Relaxed structures from a DFT study of La on Zr's site in HfZrO4 (P21)

They can include metastable forms and reference structures, such as a clean host or a free molecule. Learned potentials proposed many of the starting structures, and made any amorphous part.

A periodic cell (Hf16LaO64Zr15, charge -1), relaxed in HSE06:
96
Lattice="-0.0046 0 10.5321 10.0993 0 5.2652 -0.0023 10.1551 5.266" pbc="T T T"
O 2.199 0.442 1.856
La 1.258 2.518 2.561
O 3.133 3.368 3.396
O 0.187 6.363 3.848
O 5.231 1.288 3.88
O 0.04 1.164 3.984
O 0.055 3.888 4.179
O 7.89 0.731 4.543
O 2.79 0.824 4.491
O 2.875 5.82 4.565
Hf 3.925 2.585 5.11
Hf 1.145 0.012 5.44
Hf 6.226 0.011 5.439
Hf 1.177 5.096 5.453
O 2.177 3.27 5.933
O 2.131 8.233 5.915
O 7.222 3.24 5.975
O 9.84 1.182 6.424
O 4.851 1.27 6.482
O 4.862 6.353 6.48
O 4.878 3.824 6.67
O 2.163 0.713 7.168
O 7.194 0.698 7.199
O 2.162 5.778 7.209
O 7.224 5.802 7.206
Zr 1.187 2.55 7.739
Zr 6.239 2.541 7.734
Zr 1.184 7.624 7.731
Zr 6.234 7.623 7.734
Zr 3.854 0.018 8.062
Zr 3.869 5.093 8.062
Zr 8.92 5.078 8.067
Zr 3.877 10.143 8.078
O 2.925 3.244 8.537
O 7.921 3.244 8.602
O 2.893 8.314 8.604
O 7.914 8.341 8.606
O 0.177 1.272 9.118
O 5.213 1.28 9.113
O 0.174 6.344 9.112
O 5.232 6.362 9.119
O 0.221 3.808 9.3
O 5.256 3.831 9.313
O 0.193 8.851 9.317
O 5.232 8.898 9.326
O 7.817 0.74 9.821
O 2.837 0.75 9.802
O 2.862 5.838 9.807
O 7.894 5.837 9.823
Hf 3.89 2.559 10.334
Hf 8.883 2.525 10.4
Hf 3.861 7.617 10.359
Hf 8.915 7.61 10.36
Hf 6.188 0.005 10.71
Hf 1.169 5.092 10.69
Hf 6.227 5.096 10.707
O 2.269 3.38 11.113
O 2.183 8.362 11.229
O 7.234 8.359 11.239
O 7.233 3.299 11.258
O 9.896 6.336 11.742
O 4.876 6.377 11.734
O 4.834 1.294 11.756
O 9.885 1.282 11.785
O 4.903 3.843 11.939
O 9.896 8.848 11.945
O 4.859 8.898 11.941
O 9.932 3.808 11.982
O 7.195 0.724 12.458
O 2.176 5.804 12.462
O 7.221 5.812 12.467
Zr 6.226 2.567 13.02
Zr 1.172 7.631 12.991
Zr 6.226 7.642 12.993
Zr 8.896 0.025 13.337
Zr 3.903 5.125 13.337
Zr 8.922 5.074 13.326
Zr 8.884 10.133 13.333
O 7.958 3.239 13.865
O 2.874 8.342 13.863
O 7.917 8.326 13.881
O 5.247 6.383 14.398
O 5.375 3.842 14.593
O 0.161 8.883 14.567
O 5.222 8.906 14.582
O 7.929 5.801 15.106
Hf 8.936 2.549 15.635
Hf 3.861 7.614 15.627
Hf 8.919 7.614 15.632
Hf 1.155 10.114 15.947
Hf 6.251 5.088 15.981
O 7.222 8.345 16.501
O 9.923 6.396 17.015
O 9.808 3.893 17.101
O 4.847 8.881 17.209
O 9.902 8.91 17.202

A periodic cell (Hf16LaO64Zr15, net moment 1 μB), relaxed in HSE06:
96
Lattice="-0.0046 0 10.5321 10.0993 0 5.2652 -0.0023 10.1551 5.266" pbc="T T T"
O 2.207 0.461 1.855
La 1.248 2.522 2.539
O 3.112 3.355 3.391
O 5.23 1.289 3.885
O 0.185 6.36 3.85
O 0.058 1.188 3.968
O 0.075 3.882 4.175
O 7.891 0.734 4.547
O 2.79 0.828 4.5
O 2.871 5.819 4.567
Hf 3.921 2.577 5.113
Hf 1.15 0.012 5.441
Hf 6.228 0.009 5.442
Hf 1.174 5.103 5.459
O 2.135 8.239 5.92
O 2.194 3.279 6.008
O 7.215 3.252 5.97
O 9.849 1.192 6.417
O 4.853 1.268 6.485
O 4.857 6.354 6.494
O 4.844 3.818 6.698
O 2.162 0.732 7.178
O 7.203 0.707 7.195
O 2.165 5.784 7.217
O 7.22 5.796 7.213
Zr 1.1 2.533 7.713
Zr 6.251 2.544 7.715
Zr 1.189 7.638 7.727
Zr 6.239 7.626 7.745
Zr 3.847 0.003 8.06
Zr 3.887 5.15 8.068
Zr 8.921 5.081 8.07
Zr 3.879 10.136 8.089
O 7.938 3.24 8.59
O 2.895 8.319 8.612
O 7.92 8.339 8.613
O 2.85 3.263 8.68
O 0.173 1.272 9.121
O 5.23 1.28 9.107
O 0.166 6.362 9.114
O 5.232 6.369 9.133
O 0.2 3.825 9.282
O 5.259 3.831 9.297
O 0.198 8.865 9.314
O 5.237 8.896 9.331
O 2.873 0.721 9.811
O 7.836 0.731 9.822
O 7.893 5.831 9.828
O 2.853 5.854 9.802
Hf 4.025 2.499 10.351
Hf 8.871 2.53 10.386
Hf 3.864 7.625 10.372
Hf 8.918 7.612 10.365
Hf 6.225 5.098 10.715
Hf 1.119 5.158 10.65
O 2.257 3.345 10.915
O 7.206 3.285 11.246
O 2.18 8.358 11.239
O 7.236 8.354 11.245
O 9.896 6.338 11.749
O 4.862 6.368 11.747
O 4.864 1.263 11.771
O 9.88 1.286 11.78
O 4.866 3.819 11.929
O 4.861 8.895 11.942
O 9.902 8.856 11.94
O 9.9 3.812 11.965
O 2.154 5.731 12.443
O 7.204 0.719 12.464
O 7.204 5.8 12.47
Zr 6.231 2.558 13.033
Zr 1.166 7.625 12.998
Zr 6.222 7.643 12.997
Zr 8.893 0.013 13.346
Zr 8.906 5.084 13.326
Zr 8.892 10.138 13.325
Zr 3.9 5.129 13.355
O 7.953 3.24 13.861
O 2.882 8.316 13.854
O 7.916 8.331 13.88
O 5.248 6.386 14.414
O 5.361 3.845 14.598
O 0.173 8.878 14.565
O 5.226 8.906 14.583
O 7.924 5.81 15.107
Hf 8.93 2.551 15.634
Hf 3.866 7.62 15.63
Hf 8.917 7.636 15.627
Hf 1.17 10.115 15.942
Hf 6.247 5.097 15.983
Hf 6.216 10.132 15.982
O 7.225 8.34 16.512
O 9.91 6.411 17.016
O 9.829 3.905 17.083
O 4.853 8.874 17.217
O 9.906 8.916 17.204

A periodic cell (Hf16LaO64Zr15, net moment 1 μB), relaxed in HSE06:
96
Lattice="-0.0046 0 10.5321 10.0993 0 5.2652 -0.0023 10.1551 5.266" pbc="T T T"
O 2.212 0.466 1.859
La 1.29 2.528 2.567
O 0.186 6.372 3.848
O 5.241 1.265 3.898
O 0.059 1.188 3.973
O 0.076 3.894 4.157
O 7.909 0.731 4.55
O 2.781 0.82 4.492
O 2.868 5.798 4.53
Hf 3.896 2.49 5.221
Hf 1.131 0.011 5.443
Hf 1.164 5.118 5.452
O 7.183 3.249 5.947
O 2.154 3.267 5.89
O 2.128 8.238 5.912
O 9.879 1.225 6.447
O 4.869 1.239 6.509
O 4.854 6.341 6.472
O 4.865 3.803 6.684
O 2.18 0.739 7.15
O 7.216 0.716 7.188
O 2.159 5.784 7.196
O 7.213 5.795 7.184
Zr 1.166 2.551 7.736
Zr 1.172 7.632 7.728
Zr 6.229 7.623 7.732
Zr 6.246 2.535 7.752
Zr 3.86 5.095 8.064
Zr 8.927 5.085 8.064
Zr 3.891 10.136 8.077
O 2.901 3.252 8.534
O 7.925 3.258 8.592
O 2.886 8.32 8.599
O 7.91 8.347 8.602
O 0.171 1.284 9.116
O 5.21 1.27 9.11
O 0.16 6.344 9.105
O 5.226 6.355 9.115
O 0.188 3.808 9.296
O 5.246 3.823 9.31
O 0.19 8.86 9.315
O 5.233 8.887 9.323
O 2.833 0.745 9.795
O 7.822 0.754 9.816
O 2.848 5.839 9.807
O 7.894 5.84 9.807
Hf 3.883 2.555 10.321
Hf 3.851 7.627 10.343
Hf 8.891 2.535 10.391
Hf 8.92 7.619 10.352
Hf 1.147 5.089 10.672
Hf 6.227 5.093 10.693
Hf 6.24 10.152 10.698
O 2.264 3.378 11.126
O 7.23 3.293 11.247
O 2.179 8.368 11.234
O 7.24 8.357 11.237
O 4.833 1.294 11.745
O 4.866 6.39 11.725
O 9.885 6.351 11.742
O 9.88 1.288 11.784
O 4.902 3.867 11.928
O 4.864 8.893 11.939
O 9.896 8.869 11.938
O 9.918 3.816 11.977
O 7.188 0.725 12.455
O 2.156 5.786 12.459
O 7.21 5.822 12.452
Zr 6.206 2.538 12.985
Zr 1.153 7.64 12.988
Zr 6.24 7.655 12.99
Zr 8.895 0.027 13.336
Zr 8.899 5.081 13.323
Zr 3.911 5.225 13.265
Zr 3.848 10.149 13.337
Zr 8.897 10.149 13.334
O 3.323 3.303 13.896
O 7.883 3.273 13.884
O 2.876 8.316 13.852
O 7.916 8.346 13.881
O 5.255 6.368 14.386
O 5.217 3.792 14.575
O 0.165 8.895 14.559
O 5.213 8.895 14.587
O 7.905 5.811 15.101
Hf 8.925 2.552 15.638
Hf 3.851 7.601 15.626
Hf 8.913 7.619 15.628
Hf 6.243 5.091 16.001
Hf 1.156 10.124 15.953
Hf 6.19 10.153 15.964
O 7.219 8.347 16.502
O 9.918 6.396 17.01
O 9.811 3.884 17.111
O 4.844 8.876 17.209
O 9.894 8.914 17.198

A periodic cell (Hf16LaO64Zr15, charge +1), relaxed in DD-RSH-CAM:
96
Lattice="-0.0046 0 10.5321 10.0993 0 5.2652 -0.0023 10.1551 5.266" pbc="T T T"
O 2.216 0.455 1.837
La 1.067 2.391 2.642
O 0.183 6.353 3.835
O 5.208 1.28 3.877
O 0.047 3.868 4.229
O 2.723 0.954 4.416
O 7.877 0.765 4.523
Hf 3.949 2.457 5.255
Hf 1.187 5.106 5.461
O 2.231 3.314 5.868
O 2.145 8.228 5.934
O 7.188 3.235 5.958
O 9.852 1.175 6.408
O 4.898 1.226 6.493
O 4.868 6.309 6.455
O 4.882 3.771 6.744
O 2.241 0.803 7.122
O 7.224 0.703 7.184
O 2.204 5.804 7.19
O 7.221 5.787 7.17
Zr 1.182 7.614 7.745
Zr 1.185 2.534 7.774
Zr 6.297 2.518 7.753
Zr 6.237 7.586 7.752
Zr 3.864 5.081 8.084
Zr 8.909 5.075 8.079
Zr 3.871 10.126 8.073
O 7.963 3.241 8.593
O 2.856 8.362 8.641
O 7.879 8.371 8.636
O 2.859 3.307 8.706
O 0.161 1.272 9.099
O 5.196 1.256 9.088
O 0.158 6.312 9.125
O 5.205 6.341 9.114
O 10.076 1.071 9.299
O 5.306 3.797 9.317
O 0.231 3.776 9.377
O 0.179 8.8 9.35
O 5.205 8.882 9.357
O 2.815 0.804 9.789
O 7.758 0.777 9.803
O 2.822 5.853 9.808
O 7.901 5.866 9.782
Hf 4.016 2.492 10.283
Hf 8.871 2.493 10.446
Hf 3.834 7.619 10.36
Hf 8.93 7.6 10.371
Hf 6.269 5.101 10.697
Hf 1.099 5.171 10.695
Hf 1.138 10.147 10.728
Hf 6.256 10.126 10.691
O 7.314 3.347 11.289
O 2.221 8.437 11.27
O 7.274 8.383 11.273
O 2.512 3.444 11.476
O 4.873 1.283 11.744
O 9.911 6.334 11.747
O 4.894 6.394 11.729
O 9.92 1.284 11.803
O 5.074 3.903 11.93
O 9.915 8.838 11.975
O 4.883 8.886 11.975
O 9.988 3.807 12.053
O 7.233 0.783 12.441
O 2.198 5.918 12.387
O 7.261 5.871 12.439
O 3.004 3.4 12.834
Zr 6.224 2.548 13.019
Zr 1.167 7.638 13.012
Zr 6.236 7.648 13.002
Zr 3.942 5.237 13.216
Zr 8.889 0.012 13.345
Zr 8.9 5.07 13.328
Zr 3.84 10.121 13.339
Zr 8.846 10.067 13.339
O 7.865 3.322 13.925
O 7.883 8.348 13.929
O 2.843 8.37 13.902
O 5.27 6.364 14.376
O 4.987 3.808 14.592
O 0.142 8.879 14.59
O 5.192 8.884 14.625
O 2.849 5.784 14.995
O 7.891 5.811 15.104
Hf 8.922 2.538 15.64
Hf 3.853 7.565 15.638
Hf 8.892 7.6 15.652
Hf 6.21 5.037 15.962
Hf 1.174 10.092 15.952
Hf 6.204 10.112 15.996
O 7.242 8.37 16.55
O 9.918 6.409 17.014
O 9.847 3.894 17.123
O 9.921 8.917 17.23
O 4.854 8.85 17.251

A periodic cell (Hf16LaO64Zr15, net moment 1 μB), relaxed in DD-RSH-CAM:
96
Lattice="-0.0046 0 10.5321 10.0993 0 5.2652 -0.0023 10.1551 5.266" pbc="T T T"
O 2.24 0.487 1.837
La 1.284 2.51 2.565
O 0.168 6.362 3.827
O 5.223 1.26 3.878
O 0.04 1.172 3.96
O 0.069 3.882 4.168
O 7.89 0.75 4.536
O 2.765 0.837 4.474
O 2.85 5.818 4.513
Hf 3.895 2.477 5.225
Hf 1.135 0.001 5.439
Hf 1.168 5.107 5.452
O 2.171 3.286 5.908
O 2.143 8.252 5.928
O 7.201 3.259 5.965
O 9.892 1.212 6.429
O 4.885 1.23 6.492
O 4.87 6.33 6.451
O 4.879 3.793 6.703
O 2.2 0.762 7.132
O 7.234 0.73 7.178
O 2.18 5.803 7.18
O 7.233 5.813 7.17
Zr 1.169 2.539 7.74
Zr 1.175 7.618 7.733
Zr 6.235 7.609 7.735
Zr 6.251 2.519 7.755
Zr 3.858 5.083 8.059
Zr 8.92 5.074 8.06
Zr 3.888 10.121 8.074
O 2.882 3.274 8.549
O 7.907 3.279 8.608
O 2.866 8.342 8.615
O 7.889 8.366 8.617
O 0.155 1.274 9.096
O 5.191 1.266 9.091
O 0.143 6.332 9.085
O 5.21 6.349 9.094
O 0.179 3.797 9.31
O 5.233 3.816 9.327
O 0.176 8.845 9.333
O 5.218 8.879 9.342
O 2.814 0.766 9.777
O 7.799 0.778 9.8
O 2.83 5.856 9.786
O 7.878 5.856 9.793
Hf 3.877 2.542 10.319
Hf 3.842 7.615 10.345
Hf 8.883 2.521 10.395
Hf 8.916 7.607 10.355
Hf 1.15 5.082 10.666
Hf 6.232 5.081 10.692
Hf 6.245 10.14 10.698
O 2.285 3.401 11.145
O 2.195 8.388 11.248
O 7.247 3.313 11.265
O 7.258 8.375 11.255
O 4.851 1.292 11.731
O 9.9 6.344 11.726
O 4.878 6.38 11.711
O 9.894 1.282 11.77
O 9.934 3.809 11.995
O 4.922 3.861 11.952
O 4.881 8.885 11.96
O 9.913 8.859 11.96
O 7.209 0.748 12.443
O 2.178 5.817 12.439
O 7.23 5.842 12.44
Zr 6.21 2.531 12.995
Zr 1.157 7.631 12.991
Zr 6.242 7.645 12.993
Zr 8.889 0.017 13.334
Zr 8.896 5.068 13.318
Zr 3.913 5.222 13.254
Zr 3.843 10.141 13.331
Zr 8.891 10.132 13.332
O 3.3 3.327 13.917
O 7.87 3.292 13.9
O 2.853 8.345 13.869
O 7.895 8.364 13.896
O 5.239 6.365 14.364
O 5.198 3.787 14.593
O 0.149 8.884 14.577
O 5.197 8.893 14.605
O 7.889 5.824 15.087
Hf 8.922 2.539 15.64
Hf 3.847 7.592 15.626
Hf 8.907 7.606 15.631
Hf 6.248 5.072 15.994
Hf 1.165 10.11 15.951
Hf 6.194 10.144 15.966
O 7.237 8.366 16.518
O 9.935 6.394 16.992
O 9.822 3.882 17.123
O 4.86 8.867 17.229
O 9.912 8.91 17.219

A periodic cell (Hf16LaO64Zr15, charge -1), relaxed in DD-RSH-CAM:
96
Lattice="-0.0046 0 10.5321 10.0993 0 5.2652 -0.0023 10.1551 5.266" pbc="T T T"
O 2.231 0.466 1.831
La 1.262 2.501 2.566
O 3.104 3.399 3.424
O 0.168 6.351 3.824
O 5.213 1.281 3.856
O 0.021 1.149 3.969
O 0.045 3.873 4.189
O 2.767 0.845 4.473
O 7.872 0.754 4.529
O 2.852 5.844 4.548
Hf 3.92 2.572 5.11
Hf 1.146 0 5.44
Hf 1.182 5.082 5.452
O 2.192 3.287 5.95
O 2.148 8.251 5.933
O 7.24 3.259 5.992
O 9.858 1.172 6.405
O 4.87 1.26 6.46
O 4.88 6.344 6.458
O 4.89 3.812 6.69
O 2.183 0.738 7.149
O 7.217 0.722 7.183
O 2.183 5.799 7.191
O 7.248 5.826 7.189
Zr 1.19 2.535 7.743
Zr 6.241 2.525 7.734
Zr 1.186 7.609 7.735
Zr 6.238 7.609 7.738
Zr 3.848 0.004 8.057
Zr 3.866 5.081 8.057
Zr 8.915 5.066 8.065
Zr 3.877 10.128 8.077
O 2.902 3.27 8.553
O 7.898 3.267 8.617
O 2.869 8.339 8.619
O 7.891 8.366 8.623
O 0.161 1.264 9.097
O 5.193 1.273 9.088
O 0.157 6.332 9.09
O 5.215 6.353 9.096
O 0.207 3.797 9.32
O 5.238 3.823 9.333
O 0.177 8.838 9.338
O 5.215 8.889 9.349
O 2.817 0.772 9.781
O 7.794 0.764 9.802
O 2.842 5.857 9.788
O 7.874 5.855 9.808
Hf 3.885 2.545 10.331
Hf 8.874 2.509 10.404
Hf 3.856 7.605 10.36
Hf 8.912 7.597 10.363
Hf 1.173 5.082 10.684
Hf 6.229 5.081 10.707
Hf 6.228 10.153 10.702
O 2.293 3.402 11.136
O 2.202 8.384 11.244
O 7.254 3.318 11.276
O 7.256 8.379 11.257
O 4.855 1.288 11.734
O 9.914 6.327 11.721
O 4.894 6.37 11.712
O 9.901 1.277 11.768
O 4.921 3.836 11.967
O 9.951 3.801 12.003
O 9.914 8.839 11.969
O 4.877 8.889 11.966
O 7.221 0.75 12.442
O 2.198 5.833 12.444
O 7.244 5.835 12.452
Zr 6.231 2.554 13.025
Zr 1.174 7.619 12.994
Zr 6.228 7.628 12.995
Zr 8.894 0.014 13.337
Zr 3.9 5.117 13.333
Zr 8.92 5.059 13.323
Zr 8.879 10.114 13.329
O 7.941 3.264 13.88
O 7.893 8.347 13.898
O 2.848 8.37 13.88
O 5.231 6.375 14.374
O 5.359 3.828 14.613
O 0.142 8.873 14.588
O 5.202 8.9 14.604
O 7.911 5.819 15.09
Hf 8.933 2.537 15.636
Hf 3.857 7.6 15.627
Hf 8.916 7.6 15.636
Hf 1.163 10.1 15.945
Hf 6.255 5.071 15.979
Hf 6.191 10.148 15.976
O 7.242 8.366 16.519
O 9.944 6.392 16.993
O 9.822 3.887 17.121
O 4.865 8.872 17.233
O 9.919 8.905 17.226

A periodic cell (Hf16LaO64Zr15, net moment 1 μB), relaxed in DD-RSH-CAM:
96
Lattice="-0.0046 0 10.5321 10.0993 0 5.2652 -0.0023 10.1551 5.266" pbc="T T T"
O 2.245 0.49 1.827
La 1.249 2.511 2.539
O 3.083 3.389 3.42
O 0.166 6.349 3.828
O 5.21 1.282 3.863
O 0.037 1.169 3.954
O 0.063 3.87 4.184
O 2.767 0.848 4.484
O 7.871 0.759 4.532
O 2.85 5.844 4.549
Hf 3.912 2.567 5.115
Hf 1.151 -0.001 5.44
Hf 1.182 5.084 5.459
O 2.154 8.258 5.94
O 2.208 3.297 6.027
O 7.232 3.271 5.987
O 9.864 1.179 6.397
O 4.87 1.261 6.463
O 4.873 6.342 6.479
O 4.856 3.808 6.717
O 7.224 0.732 7.18
O 2.178 0.754 7.162
O 2.188 5.804 7.2
O 7.241 5.821 7.197
Zr 1.102 2.519 7.72
Zr 6.252 2.532 7.715
Zr 1.193 7.621 7.732
Zr 6.245 7.613 7.751
Zr 3.885 5.137 8.067
Zr 8.915 5.069 8.067
Zr 3.879 10.123 8.086
O 7.914 3.264 8.607
O 2.872 8.348 8.629
O 7.898 8.362 8.633
O 2.825 3.284 8.708
O 0.155 1.263 9.1
O 5.212 1.275 9.086
O 0.152 6.347 9.097
O 5.216 6.362 9.11
O 0.178 3.815 9.296
O 5.245 3.822 9.316
O 0.181 8.851 9.334
O 5.22 8.888 9.354
O 2.86 0.738 9.791
O 7.812 0.754 9.805
O 7.873 5.849 9.814
O 2.834 5.88 9.782
Hf 4.02 2.481 10.347
Hf 8.864 2.516 10.388
Hf 3.858 7.615 10.375
Hf 8.916 7.598 10.37
Hf 1.123 5.147 10.638
Hf 6.227 5.083 10.714
Hf 6.231 10.153 10.706
O 2.281 3.365 10.904
O 7.226 3.303 11.265
O 2.199 8.38 11.255
O 7.257 8.375 11.264
O 4.891 1.254 11.748
O 9.917 6.327 11.73
O 4.881 6.361 11.727
O 9.899 1.282 11.764
O 4.883 3.804 11.955
O 9.914 3.801 11.982
O 9.922 8.846 11.966
O 4.877 8.887 11.967
O 7.233 0.743 12.449
O 2.172 5.763 12.423
O 7.226 5.824 12.454
Zr 6.236 2.544 13.039
Zr 1.169 7.613 13.002
Zr 6.224 7.629 13
Zr 8.891 0 13.347
Zr 3.895 5.12 13.348
Zr 8.904 5.068 13.321
Zr 3.838 10.147 13.321
Zr 8.886 10.12 13.321
O 7.932 3.265 13.877
O 2.857 8.345 13.872
O 7.892 8.353 13.9
O 5.232 6.377 14.392
O 5.343 3.831 14.618
O 0.156 8.868 14.588
O 5.207 8.899 14.605
O 7.906 5.827 15.09
Hf 8.927 2.54 15.634
Hf 3.861 7.606 15.632
Hf 8.913 7.622 15.63
Hf 1.181 10.104 15.942
Hf 6.252 5.08 15.98
Hf 6.225 10.115 15.982
O 7.246 8.358 16.532
O 9.931 6.41 16.99
O 9.84 3.903 17.097
O 4.873 8.863 17.24
O 9.923 8.911 17.227
